Relaxed structures from a DFT study of these cases:
- bulk wurtzite AlN; stress-free
- bulk CsCl-type RuAl; stress-free
- a shorted capacitor of wurtzite AlN (0001) between RuAl(110) electrodes; 8 cation planes thick, CsCl-type RuAl strained to fit the film, abrupt single-domain model

They can include metastable forms, forms that only their symmetry keeps from distorting, and reference structures, such as a clean host or a free molecule. Many lattices were held, and may come from another functional. Learned potentials proposed many of the starting structures, and made any amorphous part.

A periodic stack of film and electrode (110 Al, 80 N and 30 Ru atoms), relaxed in r2SCAN+rVV10 with its third lattice vector free:
220
Lattice="0 5.3705 0 -15.5034 0 0 -7.513 1.993 30.4239" pbc="T T T"
Al -0.031 0.073 0.001
Al -4.69 2.638 0.017
Al -14.023 2.724 -0.001
Al -10.92 2.702 0.018
N -7.8 2.655 1.839
N -6.256 5.335 1.848
N -14.024 2.704 1.89
N -10.906 2.692 1.91
N -4.705 2.682 1.897
N -1.582 2.702 1.872
N -15.553 5.388 1.875
N -12.449 5.385 1.889
N -9.334 5.359 1.885
N -3.127 5.387 1.877
Al -13.995 0.912 2.473
Al -10.892 0.895 2.468
Al -7.79 0.875 2.466
Al -4.701 0.88 2.45
Al -1.596 0.917 2.478
Al -15.557 3.6 2.489
Al -12.458 3.594 2.471
Al -9.345 3.568 2.467
Al -6.26 3.561 2.468
Al -3.144 3.59 2.457
N -4.702 0.889 4.35
N -14.004 0.904 4.366
N -10.894 0.892 4.364
N -7.791 0.893 4.357
N -1.598 0.906 4.368
N -15.556 3.595 4.375
N -12.454 3.585 4.367
N -9.34 3.575 4.36
N -6.254 3.575 4.358
N -3.149 3.584 4.356
Al -10.899 2.686 4.947
Al -4.698 2.682 4.946
Al -14.004 2.694 4.96
Al -7.797 2.679 4.96
Al -1.602 2.695 4.963
Al -15.552 5.383 4.966
Al -12.45 5.376 4.952
Al -9.344 5.367 4.951
Al -6.246 5.365 4.956
Al -3.149 5.373 4.953
N -10.9 2.688 6.842
N -4.699 2.684 6.844
N -12.453 5.374 6.846
N -9.346 5.37 6.845
N -6.247 5.369 6.849
N -3.151 5.373 6.849
N -17.107 2.689 6.856
N -14.007 2.689 6.851
N -7.797 2.682 6.851
N -15.556 5.376 6.857
Al -14.003 0.899 7.442
Al -10.899 0.896 7.432
Al -7.797 0.892 7.443
Al -4.699 0.896 7.446
Al -15.555 3.584 7.448
Al -12.452 3.582 7.435
Al -9.35 3.58 7.437
Al -6.247 3.579 7.443
Al -3.154 3.584 7.448
Al -17.108 0.899 7.45
N -17.109 0.899 9.345
N -14.006 0.897 9.333
N -10.9 0.894 9.324
N -7.797 0.893 9.336
N -4.698 0.897 9.341
N -15.558 3.582 9.341
N -12.454 3.58 9.326
N -9.349 3.58 9.329
N -6.247 3.581 9.336
N -3.154 3.585 9.343
Al -17.108 2.689 9.936
Al -14.004 2.687 9.926
Al -10.902 2.685 9.915
Al -7.798 2.685 9.923
Al -4.7 2.686 9.937
Al -15.556 5.374 9.929
Al -12.453 5.371 9.915
Al -9.351 5.37 9.92
Al -6.247 5.37 9.933
Al -3.152 5.372 9.944
N -17.112 2.688 11.833
N -14.006 2.687 11.819
N -10.902 2.687 11.803
N -7.795 2.685 11.814
N -4.699 2.684 11.832
N -15.557 5.374 11.82
N -12.454 5.37 11.802
N -9.351 5.372 11.813
N -6.242 5.369 11.829
N -3.153 5.369 11.845
Al -17.1 0.898 12.426
Al -13.999 0.891 12.407
Al -10.909 0.898 12.396
Al -7.798 0.895 12.406
Al -4.701 0.901 12.437
Al -15.557 3.585 12.413
Al -12.449 3.583 12.403
Al -9.35 3.577 12.399
Al -6.249 3.578 12.422
Al -3.157 3.578 12.438
N -15.56 3.588 14.303
N -12.445 3.584 14.291
N -9.343 3.577 14.285
N -6.247 3.577 14.32
N -17.097 6.269 14.322
N -13.994 6.26 14.295
N -10.915 6.274 14.279
N -7.793 6.261 14.292
N -4.698 6.281 14.345
N -18.668 3.577 14.35
Al -9.367 5.378 14.849
Al -17.095 2.689 14.92
Al -13.999 2.686 14.866
Al -10.894 2.689 14.889
Al -7.802 2.675 14.899
Al -18.644 5.379 14.913
Al -15.537 5.376 14.909
Al -12.445 5.366 14.905
Al -6.254 5.365 14.912
Al -4.722 2.696 14.955
N -14.012 2.686 16.736
N -9.385 5.386 16.712
N -7.806 2.644 16.787
N -17.1 2.698 16.816
N -10.872 2.706 16.78
N -18.644 5.374 16.813
N -15.521 5.396 16.808
N -12.44 5.35 16.81
N -6.241 5.363 16.8
N -4.741 2.706 16.93
Al -12.456 3.528 17.415
Al -18.649 3.592 17.412
Al -15.524 3.589 17.433
Al -9.311 3.636 17.367
Al -7.848 6.198 17.38
Al -13.953 6.299 17.413
Al -4.693 6.252 17.41
Al -17.07 6.27 17.454
Al -10.915 6.302 17.458
Al -6.363 3.608 17.558
Ru -20.314 2.536 19.539
Ru -12.77 2.316 19.742
Ru -9.909 5.806 19.75
Ru -7.676 4.343 19.783
Ru -17.905 6.007 19.822
Al -10.188 3.09 19.909
Ru -15.309 4.268 19.853
Al -12.626 5.037 19.88
Al -15.383 1.608 19.96
Al -7.417 1.673 19.954
Al -17.791 3.327 19.988
Al -5.014 5.152 19.963
Al -11.332 1.437 21.76
Al -13.976 3.307 21.757
Al -6.183 3.331 21.787
Al -19.2 1.575 21.879
Ru -8.798 2.4 21.906
Ru -19.188 4.219 21.924
Ru -11.384 4.16 21.851
Al -8.82 5.105 21.898
Al -16.661 5.17 21.863
Ru -13.975 6.004 21.93
Ru -6.209 6.034 21.912
Ru -16.62 2.451 21.954
Ru -12.709 2.391 23.751
Ru -15.256 4.22 23.754
Ru -7.53 4.192 23.822
Al -15.355 1.577 23.925
Ru -20.484 2.426 23.935
Al -10.134 3.275 23.892
Al -12.638 5.063 23.877
Ru -10.106 5.946 23.863
Ru -17.885 6.008 23.943
Al -7.496 6.841 23.932
Al -17.915 3.347 23.997
Al -20.438 5.089 23.981
Al -6.467 3.342 25.821
Al -13.998 3.402 25.786
Al -16.343 5.042 25.784
Al -11.417 6.895 25.784
Ru -8.862 2.283 25.913
Ru -11.421 4.2 25.936
Al -8.788 4.951 25.884
Ru -13.951 6.117 25.865
Al -19.181 6.929 25.894
Ru -16.573 2.471 26.073
Ru -21.716 5.938 26.062
Ru -19.151 4.238 26.204
Ru -17.472 5.761 27.749
Ru -12.523 2.649 27.773
Ru -20.824 2.711 27.787
Ru -10.295 5.815 27.811
Al -10.013 3.103 27.902
Ru -15.009 4.294 27.896
Al -12.801 5.445 27.883
Al -7.714 6.564 27.856
Al -15.107 7.138 27.901
Al -18.224 2.824 28.034
Al -20.109 5.672 28.035
Ru -7.749 4.052 28.058
N -15.309 2.785 29.701
N -13.757 5.481 29.708
N -7.56 5.663 29.74
N -9.102 2.963 29.762
N -16.905 5.561 29.838
N -21.491 2.936 29.853
N -18.368 2.919 29.911
N -12.218 2.867 29.901
N -19.993 5.574 29.911
N -10.68 5.578 29.911
Al -19.95 2.019 30.403
Al -10.67 1.991 30.397
Al -15.356 4.619 30.37
Al -9.118 4.748 30.396
Al -16.864 7.33 30.416
Al -13.741 7.315 30.367
